Relaxed point defects in NaSrYWO6 (P21)

Each is one defect in a periodic cell, named by the atoms that it adds and removes. Nearby atoms may have rearranged, and its site needn't be the most stable one. Unless it was free, the lattice is the bulk crystal's, which may come from another functional.

One O vacancy (Na8O47Sr8W8Y8, charge +2), loosely relaxed in r2SCAN:
79
Lattice="-11.41 0 -0.0141 -5.7092 5.7643 8.1349 5.7092 5.7643 -8.1349" pbc="T T T"
O -1.842 5.689 -8.02
O -5.602 4.585 -6.468
W -1.423 5.746 -6.072
W -7.121 5.77 -6.117
O 2.734 6.835 -5.856
O -2.47 4.151 -5.81
O 3.268 4.165 -5.843
O -2.946 6.847 -5.843
O -0.946 5.813 -4.262
O -6.583 5.924 -4.321
Na -4.207 5.605 -4.171
Na 1.388 5.801 -4.068
Na -1.448 8.448 -3.963
O -4.778 3.012 -3.885
Na -1.288 3.192 -3.945
O 0.951 8.688 -3.902
O 1.098 3.101 -3.842
O -4.822 8.786 -3.839
O -3.289 7.036 -2.368
O -8.472 9.761 -2.381
O -2.795 3.995 -2.267
Y -7.068 5.793 -2.307
O -2.773 9.732 -2.315
O -8.88 7.087 -2.157
W -4.311 2.882 -2.085
Y -1.473 5.808 -2.114
W 1.416 8.676 -2.083
W -9.988 2.926 -2.028
W -4.3 8.625 -2.045
O -8.511 4.149 -1.947
O -5.767 1.655 -1.675
O -0.047 1.711 -1.685
O 0.177 4.356 -1.659
O -0.095 7.48 -1.716
O 0.269 10.182 -1.747
O -5.513 4.343 -1.62
O -5.802 7.425 -1.571
O -5.446 10.12 -1.619
O -9.676 8.687 -0.152
O -9.65 2.772 -0.063
O -3.892 2.786 -0.129
Sr -7.153 2.866 -0.063
Sr -10.152 5.943 -0.097
Sr -4.247 5.915 -0.058
O -3.826 8.545 -0.128
Sr -10.041 0.174 -0.008
Sr -4.324 0.167 0.001
Sr -1.394 3.078 0.001
Sr -7.137 8.842 0.011
Sr -1.343 8.833 0.002
O -1.777 5.736 0.112
O -1.815 11.441 0.104
O -5.813 4.567 1.4
O -5.911 7.148 1.512
O -11.701 1.503 1.619
O -11.353 4.569 1.649
O -5.652 10.304 1.643
O -5.972 1.461 1.661
O -8.474 6.804 1.689
O -11.669 7.26 1.667
Y -9.998 2.894 2.139
Y -4.296 2.888 2.069
W -12.828 5.757 2.062
Y -9.966 8.641 2.085
Y -4.245 8.661 2.097
W -7.015 5.764 2.214
O -2.522 4.194 2.254
O -8.186 4.283 2.345
O -2.948 6.844 2.331
O -12.352 5.839 3.865
O -6.539 5.987 3.916
Na -12.832 8.393 3.913
Na -12.872 2.921 3.987
Na -4.124 5.708 4.248
Na -10.079 5.475 4.314
O -8.964 7.059 5.791
O -14.551 7.174 5.846
Y -12.836 5.758 6.026
Y -7.17 5.806 6.063

One Sr vacancy (Na8O48Sr7W8Y8, charge -2), relaxed in r2SCAN:
79
Lattice="-11.41 0 -0.0141 -5.7092 5.7643 8.1349 5.7092 5.7643 -8.1349" pbc="T T T"
O 3.883 5.683 -8.013
O -5.606 4.617 -6.486
W -7.124 5.783 -6.06
W -1.418 5.773 -6.104
O -3.017 6.771 -5.872
O 2.721 6.835 -5.859
O -2.416 4.119 -5.816
O 3.27 4.16 -5.818
O -6.674 5.896 -4.25
O -0.966 5.893 -4.281
Na -7.126 8.507 -4.092
Na -4.286 5.631 -4.037
Na 1.437 5.647 -4.034
Na -1.422 8.523 -4.025
O -4.753 3.04 -3.892
O 0.875 3.016 -3.871
O 0.949 8.739 -3.893
O -4.735 8.769 -3.902
O -8.474 3.971 -2.46
O -2.647 3.88 -2.313
O -8.932 7.034 -2.3
O -3.254 7.035 -2.325
O -8.423 9.708 -2.33
O -2.714 9.69 -2.283
W -4.296 2.899 -2.066
W 1.447 2.9 -2.063
Y -1.438 5.744 -2.135
W -4.292 8.643 -2.09
W 1.441 8.641 -2.088
Y -7.121 5.672 -2.038
O -5.734 1.722 -1.736
O -0.099 1.715 -1.685
O 0.308 4.432 -1.667
O -5.254 4.504 -1.743
O -5.801 7.475 -1.692
O -0.094 7.481 -1.685
O -5.414 10.161 -1.675
O 0.306 10.153 -1.668
O -9.663 2.823 -0.177
O -3.836 2.807 -0.133
O -9.593 8.56 -0.139
O -3.874 8.552 -0.128
Sr -10.036 0.226 -0.026
Sr -4.321 0.221 -0.029
Sr -1.347 3.075 -0.019
Sr -10.032 5.982 -0.007
Sr -4.321 5.998 0.022
Sr -7.093 8.811 0.004
Sr -1.38 8.859 -0.003
O -1.827 5.661 0.118
O -7.573 11.343 0.101
O -7.526 5.768 0.156
O -5.986 1.446 1.648
O -11.707 7.271 1.633
O -5.606 10.358 1.62
O -11.689 1.522 1.668
O -11.299 4.598 1.666
O -5.999 7.328 1.667
O -5.539 4.722 1.79
Y -9.874 2.911 2.047
Y -4.357 2.908 2.034
W -12.835 5.748 2.066
W -7.127 5.754 2.062
Y -9.955 8.674 2.11
Y -4.302 8.675 2.137
O -2.454 4.146 2.307
O -8.704 6.844 2.294
O -2.978 6.82 2.282
O -8.147 4.216 2.468
O -12.364 5.898 3.868
O -6.66 6.007 3.881
Na -4.325 5.685 4.018
Na -12.829 8.541 4.041
Na -9.957 5.694 4.053
Na -7.162 8.472 4.062
O -14.689 7.037 5.763
O -8.935 7.041 5.803
Y -7.141 5.802 6.003
Y -12.858 5.84 6.058

One Y vacancy (Na8O48Sr8W8Y7, charge -3), loosely relaxed in r2SCAN:
79
Lattice="-11.41 0 -0.0141 -5.7092 5.7643 8.1349 5.7092 5.7643 -8.1349" pbc="T T T"
W -1.418 5.791 -6.088
W 4.284 5.79 -6.113
O -2.989 6.835 -5.853
O 2.704 6.796 -5.917
O -2.491 4.183 -5.773
O -0.94 5.836 -4.335
O -6.637 5.935 -4.34
Na -7.136 8.572 -3.981
O -4.828 3.004 -3.872
O 1.011 3.061 -3.898
Na -3.841 5.456 -3.925
O 0.958 8.747 -3.888
Na -1.225 3.561 -3.815
Na 1.126 5.68 -3.572
Na -1.45 7.838 -3.426
O -3.393 7.078 -2.414
O -8.322 3.853 -2.336
O -2.778 3.872 -2.278
O -8.928 7.05 -2.318
O -8.387 9.693 -2.291
O -2.69 9.688 -2.273
Y -7.123 5.774 -2.17
W -9.941 2.884 -2.091
W -4.288 2.862 -2.081
W -4.278 8.653 -2.114
W 1.402 8.666 -2.074
O -0.118 1.766 -1.735
O -5.422 4.383 -1.654
O 0.451 4.383 -1.655
O -5.86 7.527 -1.733
O 0.329 10.235 -1.739
O -5.811 1.702 -1.583
O -0.026 7.552 -1.637
O -5.428 10.166 -1.601
Sr -1.36 3.299 -0.172
O -9.55 2.727 -0.136
O -3.837 2.785 -0.115
Sr -4.258 5.965 -0.138
O -3.863 8.516 -0.142
O -9.586 8.627 -0.114
Sr -10.045 0.204 -0.043
Sr -4.3 0.193 -0.015
Sr -7.094 3.111 -0.016
O -7.565 5.684 0.034
Sr -10.118 6.036 -0.049
Sr -1.388 8.834 -0.021
Sr -7.109 8.853 -0.035
O -1.808 11.417 0.043
O -7.596 11.418 0.098
O -1.88 5.718 0.269
O -11.741 1.547 1.543
O -5.975 7.25 1.547
O -5.987 1.498 1.584
O -5.606 4.597 1.566
O -5.665 10.321 1.584
O -11.319 10.375 1.613
O -11.312 4.623 1.654
O -11.719 7.318 1.682
W -7.129 5.771 2.004
Y -9.989 2.897 2.098
Y -4.278 2.902 2.095
W -12.869 5.774 2.076
Y -9.972 8.681 2.117
Y -4.287 8.671 2.081
O -8.18 4.186 2.194
O -8.694 6.824 2.203
O -2.436 9.911 2.22
O -2.454 4.159 2.434
O -2.989 6.859 2.427
O -6.635 5.873 3.789
O -12.304 5.941 3.895
Na -12.878 8.453 3.928
Na -10.008 5.637 3.979
Na -4.275 5.635 4.103
O -10.493 3.191 4.232
O -14.698 6.973 5.799
O -9.05 6.961 5.792
Y -7.155 5.817 5.948
Y -12.831 5.779 6.017

One W vacancy (Na8O48Sr8W7Y8, charge -6), loosely relaxed in r2SCAN:
79
Lattice="-11.41 0 -0.0141 -5.7092 5.7643 8.1349 5.7092 5.7643 -8.1349" pbc="T T T"
O 3.75 5.664 -7.985
Sr -3.983 5.83 -7.771
W -7.143 5.746 -6.041
O -3.134 7.093 -5.952
O 2.741 6.819 -5.801
O 3.321 4.076 -5.734
Na 0.839 5.893 -4.824
Na -1.423 7.869 -4.736
Na -1.161 3.744 -4.637
Na -3.382 5.541 -4.42
O -6.667 5.897 -4.243
O -1.124 5.841 -3.985
Na -7.13 2.82 -3.879
Na -7.178 8.33 -3.891
O 0.898 3.043 -3.84
O -4.791 3.068 -3.848
O -2.709 3.936 -2.331
O -3.367 7.014 -2.312
O -8.922 7.072 -2.317
O -8.408 9.725 -2.33
O -8.433 3.948 -2.223
O -2.74 9.701 -2.238
W -4.258 2.926 -2.055
W 1.411 2.869 -2.052
Y -7.131 5.745 -2.074
W -9.971 8.669 -2.052
Y -1.421 5.823 -2.039
W -4.297 8.634 -2.031
O -0.076 1.678 -1.678
O -5.805 1.791 -1.733
O -5.399 4.417 -1.608
O 0.272 4.372 -1.577
O -0.072 7.52 -1.6
O -5.883 7.551 -1.614
O -5.364 10.19 -1.616
O 0.328 10.209 -1.611
O -9.658 2.741 -0.149
O -3.789 2.874 -0.124
Sr -9.947 5.978 -0.072
O -3.81 8.438 -0.104
O -9.568 8.536 -0.146
Sr -1.326 3.048 -0.031
Sr -4.444 6 0.007
Sr -1.382 8.957 -0.044
Sr -4.575 0.281 0.135
O -7.493 5.606 0.135
Sr -7.198 2.661 0.202
O -2.069 5.488 0.21
Sr -7.076 9.215 0.221
O -11.827 7.246 1.387
O -11.305 4.652 1.455
O -11.763 1.483 1.641
O -11.404 10.314 1.607
O -5.683 1.729 1.726
O -6.089 7.31 1.69
O -5.376 10.181 1.673
O -5.542 4.719 1.787
W -12.819 5.722 2.039
Y -4.176 3.024 2.131
W -7.158 5.755 2.095
O -8.506 9.83 2.079
Y -10.055 2.914 2.176
Y -10.067 8.567 2.154
Y -4.205 8.605 2.163
O -8.141 4.133 2.303
O -8.81 6.695 2.255
O -3.048 6.611 2.404
O -2.155 4.034 2.557
O -12.099 6.091 3.741
O -6.755 5.88 3.915
Na -9.849 5.591 4.192
Na -4.427 5.64 4.185
O -10.553 3.11 4.318
O -4.741 3.066 4.297
O -14.627 7.105 5.617
Y -12.816 5.785 5.878
O -8.998 7.033 5.865
Y -7.164 5.805 6.086
O -13.126 5.887 7.895

One W vacancy (Na8O48Sr8W7Y8, charge -5, atomic moments summing to 1 μB), relaxed in r2SCAN:
79
Lattice="-11.41 0 -0.0141 -5.7092 5.7643 8.1349 5.7092 5.7643 -8.1349" pbc="T T T"
O 3.745 5.659 -7.977
Sr -4.005 5.819 -7.802
W -7.13 5.723 -6.04
O 2.779 6.833 -5.79
O -3.015 7.056 -5.773
O 3.321 4.079 -5.694
Na 0.793 5.967 -4.777
Na -1.228 3.765 -4.629
Na -1.321 8.181 -4.563
Na -3.667 5.503 -4.296
O -6.596 5.87 -4.251
O -1.337 5.967 -4.086
Na -7.114 2.844 -3.86
O -4.785 3.061 -3.86
Na -7.153 8.335 -3.919
O 0.865 3.041 -3.826
O -2.682 3.906 -2.374
O -8.937 7.056 -2.389
O -8.405 9.718 -2.358
O -3.392 6.984 -2.253
O -2.719 9.667 -2.264
O -8.452 3.955 -2.209
W 1.417 2.848 -2.055
W -4.251 2.911 -2.062
Y -7.122 5.751 -2.085
W -9.956 8.655 -2.069
Y -1.461 5.802 -2.048
W -4.304 8.636 -2.024
O -5.802 1.796 -1.736
O -0.085 7.486 -1.671
O -0.043 1.639 -1.634
O -5.376 4.43 -1.64
O 0.247 4.354 -1.596
O -5.9 7.563 -1.621
O -5.351 10.198 -1.62
O 0.329 10.188 -1.594
O -9.562 8.489 -0.181
O -9.612 2.714 -0.123
O -3.792 2.891 -0.133
Sr -9.953 5.94 -0.095
O -3.822 8.463 -0.094
Sr -1.384 8.925 -0.072
Sr -1.314 3.026 -0.005
Sr -4.43 6.004 0.009
O -7.485 5.598 0.124
Sr -4.573 0.279 0.161
Sr -7.142 2.715 0.202
O -2.017 5.487 0.158
Sr -7.08 9.228 0.232
O -11.816 7.216 1.353
O -11.251 4.621 1.503
O -11.683 1.438 1.642
O -11.418 10.28 1.568
O -6.088 7.314 1.693
O -5.394 10.19 1.711
O -5.678 1.746 1.763
O -5.554 4.707 1.772
W -12.809 5.727 2.035
Y -4.161 3.039 2.127
W -7.153 5.768 2.085
Y -10.074 8.548 2.136
O -8.563 9.876 2.054
Y -10.021 2.907 2.163
O -8.806 6.697 2.232
Y -4.209 8.621 2.177
O -8.143 4.131 2.311
O -3.043 6.587 2.377
O -2.13 4.02 2.498
O -12.104 6.098 3.728
O -6.762 5.879 3.912
Na -9.829 5.57 4.158
Na -4.438 5.635 4.2
O -10.534 3.086 4.308
O -4.772 3.102 4.281
O -14.624 7.105 5.592
Y -12.806 5.787 5.889
O -9.002 7.016 5.872
Y -7.164 5.797 6.091
O -13.141 5.895 7.902

One interstitial O atom (Na8O49Sr8W8Y8, charge -2), loosely relaxed in r2SCAN:
81
Lattice="-11.41 0 -0.0141 -5.7092 5.7643 8.1349 5.7092 5.7643 -8.1349" pbc="T T T"
O -5.541 4.61 -6.499
O 0.091 4.623 -6.358
O -2.936 6.872 -6.189
W -7.087 5.727 -6.09
W -1.434 5.782 -6.129
O -2.493 4.196 -5.806
O 2.761 6.796 -5.826
O -6.603 5.804 -4.284
O -1.066 6.02 -4.294
Na -4.223 5.464 -4.235
Na -1.404 2.899 -4.079
Na 1.337 5.782 -4.091
Na -1.481 8.454 -4.109
Na -7.29 8.468 -4.044
O -4.755 2.972 -3.904
O 0.96 3.013 -3.857
O 0.943 8.688 -3.887
O -3.685 7.642 -3.821
O -2.763 4.005 -2.388
O -8.87 7.048 -2.393
O -8.46 9.738 -2.368
O -8.384 3.927 -2.288
W -4.275 8.654 -2.275
O -2.789 9.84 -2.311
W -9.961 2.894 -2.063
W -4.271 2.876 -2.075
Y -7.09 5.757 -2.136
Y -1.484 5.817 -2.114
W 1.44 8.622 -2.067
O -5.71 7.448 -1.764
O -5.763 1.706 -1.671
O -0.069 1.702 -1.673
O 0.278 4.409 -1.713
O -5.396 4.368 -1.626
O -2.968 7.27 -1.601
O 0.003 7.41 -1.635
O 0.29 10.103 -1.646
O -5.438 10.17 -1.585
O -9.467 8.515 -0.165
O -3.783 2.777 -0.148
O -9.656 2.884 -0.131
Sr -6.937 8.847 -0.057
Sr -1.555 8.77 -0.111
Sr -4.293 0.071 -0.024
Sr -9.982 0.231 -0.039
Sr -7.154 3.036 0.024
Sr -1.283 3.048 0.02
Sr -10.002 5.874 -0.022
Sr -4.31 6.035 0.005
O -4.064 8.799 -0.04
O -7.463 11.348 0.045
O -1.819 5.492 0.135
O -7.504 5.661 0.099
O -1.778 11.441 0.113
O -11.698 7.264 1.492
O -5.948 1.498 1.598
O -5.608 4.569 1.638
O -11.684 1.506 1.688
O -11.319 4.609 1.701
O -6.019 7.27 1.669
W -12.816 5.755 2.018
Y -9.98 8.618 2.034
Y -4.246 2.884 2.071
W -7.119 5.735 2.069
O -3.01 6.821 2.139
Y -4.264 8.673 2.1
O -8.149 4.139 2.304
O -8.695 6.774 2.294
O -2.394 9.883 2.295
Y -10.025 2.868 2.428
O -2.462 4.183 2.444
O -12.415 6.161 3.8
O -6.578 5.853 3.852
Na -4.169 5.625 4.014
Na -10.036 5.773 4.089
Na -12.829 8.539 4.068
O -10.925 3.644 4.305
O -8.899 7.079 5.787
Y -12.766 5.713 5.937
O -14.639 7.047 5.856
Y -7.107 5.779 5.993

One interstitial O atom (Na8O49Sr8W8Y8, charge -1, atomic moments summing to 0.9 μB), loosely relaxed in r2SCAN:
81
Lattice="-11.41 0 -0.0141 -5.7092 5.7643 8.1349 5.7092 5.7643 -8.1349" pbc="T T T"
O -5.556 4.604 -6.5
O 0.091 4.619 -6.373
O -2.948 6.865 -6.16
W -7.097 5.731 -6.096
W -1.432 5.779 -6.12
O -2.489 4.196 -5.803
O 2.754 6.799 -5.836
Na -4.246 5.473 -4.265
O -6.619 5.819 -4.29
O -1.08 6.03 -4.285
Na 1.348 5.788 -4.083
Na -7.286 8.445 -4.053
Na -1.48 8.498 -4.091
O -4.753 2.985 -3.898
O 0.966 3.008 -3.861
O 0.94 8.696 -3.88
O -3.805 7.699 -3.79
O -2.74 3.98 -2.363
O -8.874 7.049 -2.38
O -8.448 9.729 -2.355
O -8.379 3.914 -2.283
O -2.772 9.818 -2.321
W -4.275 8.676 -2.159
W -9.961 2.891 -2.069
W -4.269 2.879 -2.078
Y -7.093 5.755 -2.138
Y -1.44 5.782 -2.105
W 1.442 8.626 -2.069
O -5.767 1.712 -1.669
O -0.069 1.713 -1.668
O 0.303 4.409 -1.701
O -2.982 7.234 -1.693
O -5.721 7.455 -1.74
O 0.287 10.107 -1.651
O -5.389 4.376 -1.631
O 0.001 7.413 -1.633
O -5.432 10.183 -1.62
O -9.488 8.531 -0.155
O -3.808 2.783 -0.137
O -9.637 2.869 -0.12
O -4.033 8.775 -0.083
Sr -1.505 8.778 -0.096
Sr -4.3 0.123 -0.016
Sr -9.989 0.211 -0.04
Sr -7.126 3.049 0.017
Sr -1.321 3.043 0.015
Sr -9.992 5.902 -0.019
Sr -4.303 6.001 0.009
Sr -6.987 8.841 -0.049
O -1.81 5.517 0.133
O -7.498 5.667 0.1
O -7.469 11.354 0.054
O -1.789 11.441 0.107
O -11.697 7.263 1.524
O -5.952 1.495 1.604
O -11.684 1.504 1.673
O -11.307 4.605 1.687
O -5.602 4.579 1.652
O -6.001 7.274 1.652
W -12.819 5.753 2.025
Y -9.981 8.623 2.044
Y -4.253 2.886 2.083
W -7.112 5.75 2.063
Y -4.265 8.675 2.105
O -2.994 6.826 2.161
Y -10.001 2.889 2.27
O -8.145 4.148 2.301
O -8.684 6.79 2.286
O -2.404 9.885 2.282
O -2.453 4.174 2.42
O -12.389 6.092 3.816
O -6.59 5.88 3.852
Na -4.192 5.631 4.022
Na -12.822 8.534 4.05
Na -10.008 5.765 4.073
Na -7.128 8.601 4.05
O -10.859 3.549 4.307
O -8.914 7.067 5.798
O -14.651 7.037 5.852
Y -12.802 5.751 5.962
Y -7.108 5.788 5.999

One interstitial Sr atom (Na8O48Sr9W8Y8, charge +2), loosely relaxed in r2SCAN:
81
Lattice="-11.41 0 -0.0141 -5.7092 5.7643 8.1349 5.7092 5.7643 -8.1349" pbc="T T T"
O -1.914 5.681 -8.006
W -1.501 5.719 -6.088
W 4.245 5.709 -6.068
O 2.641 6.69 -5.874
O -3.016 6.825 -5.783
O -1.027 5.784 -4.253
O -6.674 5.927 -4.295
Na -1.395 3.174 -4.057
Na -4.308 5.606 -4.093
Na 1.341 5.68 -4.058
Na -7.134 8.432 -4.076
Sr -1.476 8.529 -4.085
O -4.87 3.009 -3.868
O 0.981 3.132 -3.898
O 1.038 8.708 -3.896
O -3.273 7.048 -2.413
O -2.775 3.88 -2.298
O -9.019 6.956 -2.273
O -8.416 3.874 -2.232
Y -7.152 5.721 -2.153
O -8.44 9.641 -2.238
O -2.781 9.663 -2.217
W -4.351 2.848 -2.088
W 1.411 2.886 -2.06
Y -1.517 5.724 -2.08
W -4.365 8.608 -2.066
W 1.403 8.577 -2.027
O -0.159 1.687 -1.867
O -0.184 7.462 -1.769
O -5.873 1.697 -1.65
O -5.835 7.434 -1.68
O 0.23 10.083 -1.722
O 0.25 4.349 -1.635
O -5.453 4.358 -1.62
O -5.477 10.111 -1.623
O -9.67 2.668 -0.173
Sr -10.122 0.124 -0.075
O -3.912 2.726 -0.139
Sr -1.436 3.025 -0.054
O -9.67 8.493 -0.119
O -3.943 8.47 -0.115
Sr -4.365 0.167 -0.016
Sr -7.141 3.042 0.007
Sr -10.043 5.916 -0.008
Sr -7.141 8.77 0.03
Sr -1.428 8.814 -0.018
O -7.52 5.711 0.108
O -1.926 5.661 0.117
Sr -4.405 5.905 0.053
O -1.873 11.39 0.104
O -11.783 1.464 1.579
O -11.388 4.575 1.608
O -11.343 10.336 1.637
O -5.694 10.325 1.632
O -6.082 1.493 1.73
O -5.703 4.511 1.676
O -11.792 7.238 1.658
O -6.062 7.217 1.902
Y -4.278 2.819 2.039
W -7.236 5.702 2.04
W -1.474 5.728 2.039
Y -10.111 2.83 2.075
O -8.286 4.066 2.142
Y -10.057 8.62 2.14
Y -4.261 8.697 2.069
O -2.47 4.061 2.277
O -8.795 6.729 2.263
O -3.102 6.713 2.344
O -2.412 9.826 2.3
O -8.245 9.889 2.285
O -6.884 5.495 3.886
O -12.483 5.796 3.863
Na -3.483 4.968 4.079
Na -10.077 5.598 4.051
Na -5.075 6.698 4.051
Na -12.948 8.412 4.057
O -10.492 3.05 4.254
O -14.758 6.98 5.675
O -9.094 6.98 5.798
Y -12.868 5.774 6.06
Y -7.27 5.772 6.053

One interstitial Y atom (Na8O48Sr8W8Y9, charge +3), loosely relaxed in r2SCAN:
81
Lattice="-11.41 0 -0.0141 -5.7092 5.7643 8.1349 5.7092 5.7643 -8.1349" pbc="T T T"
O -1.889 5.667 -8.005
O -5.613 4.627 -6.463
O 0.06 4.602 -6.484
W -1.441 5.69 -6.147
W 4.259 5.748 -6.071
O 2.681 6.775 -5.927
O -2.486 4.151 -5.81
O -3.005 6.891 -5.799
O -6.719 5.926 -4.282
O -1.091 5.973 -4.248
Na -4.393 5.551 -4.14
Y -2.133 8.014 -4.073
Na -7.163 8.501 -4.126
Na 1.316 5.995 -4.037
O 0.975 2.883 -3.899
O -4.841 3.057 -3.867
O 1.069 8.438 -3.909
O -4.537 8.674 -3.919
O -3.202 6.991 -2.415
O -2.619 9.589 -2.391
O -2.73 3.822 -2.28
O -8.413 3.888 -2.324
O -8.395 9.634 -2.283
W -4.348 2.86 -2.086
W 1.427 2.883 -2.075
Y -1.449 5.639 -2.051
Y -7.15 5.698 -2.143
O -8.914 7.008 -2.133
W 1.439 8.607 -2.062
W -4.347 8.654 -2.013
O 0.288 10.16 -1.922
O -0.107 1.72 -1.666
O 0.316 4.372 -1.678
O -5.767 7.465 -1.701
O -0.131 7.452 -1.748
O -5.387 10.157 -1.728
O -5.855 1.703 -1.645
O -5.428 4.38 -1.617
O -3.836 8.547 -0.179
Sr -10.122 0.178 -0.085
O -9.578 2.791 -0.144
O -3.927 2.787 -0.118
O -9.729 8.643 -0.131
Sr -7.221 8.805 -0.066
Sr -1.348 8.847 -0.056
Sr -4.329 0.242 -0.005
Sr -7.101 3.033 0.022
Sr -1.439 3.048 0.002
Sr -4.328 5.898 0.034
Sr -10.08 5.986 -0.034
O -1.862 5.64 0.11
O -1.819 11.424 0.079
O -7.561 5.556 0.152
O -11.747 1.516 1.627
O -11.336 4.648 1.637
O -11.764 7.288 1.614
O -6.055 7.297 1.554
O -6.053 1.5 1.713
O -5.613 4.648 1.847
Y -10.095 2.945 1.977
W -7.179 5.848 2.019
Y -4.229 2.888 2.058
W -1.466 5.777 2.065
Y -10.064 8.649 2.129
Y -4.261 8.696 2.091
O -8.809 6.754 2.173
O -3.04 6.822 2.234
O -2.431 4.142 2.303
O -2.443 9.892 2.257
O -8.064 4.074 2.567
O -12.388 5.93 3.843
O -6.777 6.198 3.85
Na -6.018 4.238 4.04
Na -9.993 5.612 3.998
Na -4.326 6.249 4.046
Na -12.891 8.55 4.024
Na -7.13 8.557 4.093
O -9.106 6.97 5.825
O -14.685 7.008 5.864
Y -12.894 5.792 5.962
Y -7.242 5.872 6.043

One interstitial Y atom (Na8O48Sr8W8Y9, charge +2, atomic moments summing to 0.9 μB), loosely relaxed in r2SCAN:
81
Lattice="-11.41 0 -0.0141 -5.7092 5.7643 8.1349 5.7092 5.7643 -8.1349" pbc="T T T"
O -5.611 4.627 -6.479
O 0.079 4.599 -6.456
W -1.459 5.709 -6.137
W 4.257 5.746 -6.074
O 2.677 6.766 -5.92
O -2.504 4.162 -5.803
O -3.049 6.901 -5.806
O -6.705 5.931 -4.287
O -1.088 5.998 -4.211
Na -4.383 5.547 -4.147
Y -2.165 8.008 -4.085
Na -7.121 8.515 -4.118
Na 1.295 5.959 -4.046
O 0.969 2.883 -3.895
O -4.835 3.055 -3.87
O 1.056 8.423 -3.901
O -4.549 8.69 -3.947
O -3.21 6.975 -2.398
O -2.6 9.586 -2.388
O -2.721 3.816 -2.281
O -8.405 3.886 -2.325
O -8.394 9.621 -2.303
O -8.924 6.987 -2.15
W -4.343 2.858 -2.086
W 1.432 2.878 -2.075
Y -1.445 5.647 -2.06
Y -7.144 5.705 -2.147
W -9.965 8.596 -2.07
W -4.337 8.643 -2.021
O 0.298 10.157 -1.912
O -5.39 10.175 -1.763
O -5.854 1.714 -1.655
O -0.104 1.715 -1.654
O 0.318 4.377 -1.683
O -5.776 7.46 -1.709
O -0.121 7.453 -1.703
O -5.418 4.385 -1.617
O -3.862 8.591 -0.152
Sr -10.083 0.177 -0.074
O -9.573 2.8 -0.145
O -3.925 2.777 -0.117
O -9.688 8.634 -0.13
Sr -1.37 8.847 -0.053
Sr -7.166 8.852 -0.062
Sr -4.366 0.217 -0.005
Sr -7.102 3.031 0.018
Sr -1.443 3.057 -0.004
Sr -4.333 5.925 0.032
Sr -10.074 5.982 -0.035
O -7.556 5.555 0.149
O -1.876 5.638 0.11
O -7.565 11.41 0.086
O -1.841 11.412 0.083
O -11.761 1.518 1.611
O -11.339 4.654 1.637
O -11.764 7.292 1.605
O -6.06 7.296 1.562
O -6.07 1.521 1.709
O -5.604 4.653 1.855
Y -10.105 2.94 1.978
W -7.184 5.845 2.022
Y -4.235 2.877 2.063
W -1.472 5.781 2.061
Y -10.056 8.651 2.12
Y -4.272 8.719 2.086
O -8.815 6.746 2.185
O -3.046 6.827 2.238
O -2.434 4.138 2.306
O -2.424 9.885 2.278
O -8.064 4.076 2.549
O -12.397 5.944 3.839
O -6.779 6.191 3.859
Na -6.021 4.229 4.048
Na -10.013 5.585 4.018
Na -4.324 6.257 4.037
Na -12.895 8.518 4.026
Na -7.117 8.572 4.078
O -9.103 6.968 5.821
O -14.683 7.007 5.851
Y -12.883 5.777 5.972
Y -7.241 5.867 6.051

One interstitial W atom (Na8O48Sr8W9Y8, charge +6), loosely relaxed in r2SCAN:
81
Lattice="-11.41 0 -0.0141 -5.7092 5.7643 8.1349 5.7092 5.7643 -8.1349" pbc="T T T"
O 4.009 5.764 -7.997
O -5.566 4.554 -6.439
W -1.432 5.233 -6.369
W -7.096 5.758 -6.051
O -2.895 6.598 -5.866
O 2.748 6.824 -5.853
W -1.46 7.586 -4.806
O -0.965 5.655 -4.427
O -6.63 5.866 -4.275
O 0.16 8.24 -4.173
Na -4.337 5.541 -4.114
Na -7.166 2.872 -4.035
Na 1.512 5.648 -4.006
O 1.074 2.906 -3.887
O -4.821 3.004 -3.866
Na -1.335 2.952 -3.835
O -2.403 7.539 -3.213
O -8.443 4.051 -2.293
O -8.848 7.221 -2.348
O -2.98 4.243 -2.237
Y -7.109 5.786 -2.17
W -4.378 2.945 -2.066
W -9.947 2.956 -2.077
Y -1.39 5.787 -2.091
W -4.38 8.875 -2.032
O -2.947 10.071 -2.042
O -5.442 7.294 -1.852
W -9.971 8.669 -1.87
O 0.275 4.443 -1.814
O 0.198 10.125 -1.807
O -5.766 1.61 -1.696
O -0.042 1.834 -1.581
O -5.585 4.322 -1.596
O 0.027 7.465 -1.582
O -5.625 10.063 -1.496
O -3.782 8.342 -0.238
Sr -7.062 8.472 -0.203
Sr -4.203 0.269 -0.068
O -4.005 2.848 -0.056
O -9.581 3.017 -0.076
Sr -7.098 3.049 -0.081
O -9.501 8.744 -0.128
Sr -10.148 0.244 -0.013
Sr -10.032 5.773 -0.004
Sr -4.244 5.756 -0.009
Sr -1.389 8.896 0.018
O -7.701 11.105 0.039
Sr -1.446 3.086 0.071
O -1.785 5.673 0.067
O -7.474 5.816 0.134
O -5.541 10.238 1.413
O -6.154 1.347 1.641
O -11.704 7.234 1.558
O -11.646 1.5 1.703
O -11.378 4.542 1.686
O -5.749 4.593 1.719
O -6.036 7.411 1.735
W -12.84 5.753 2.031
Y -10.05 2.893 2.12
Y -4.253 2.886 2.112
W -7.009 5.941 2.058
Y -4.128 8.604 2.095
O -3.023 6.752 2.242
Y -10.074 8.52 2.169
O -2.431 9.923 2.25
O -2.513 4.162 2.253
O -8.802 6.459 2.272
O -8.034 9.526 2.283
O -7.882 3.38 2.665
O -12.367 5.933 3.821
Na -12.881 2.792 3.909
O -6.704 5.947 3.889
Na -10.025 5.8 4.163
Na -4.226 5.876 4.164
O -10.441 3.197 4.305
Na -7.011 3.92 4.73
O -14.421 4.043 5.436
Y -12.941 5.768 5.901
O -8.843 7.292 5.891
O -14.612 7.121 5.997
Y -7.121 6.05 6.13
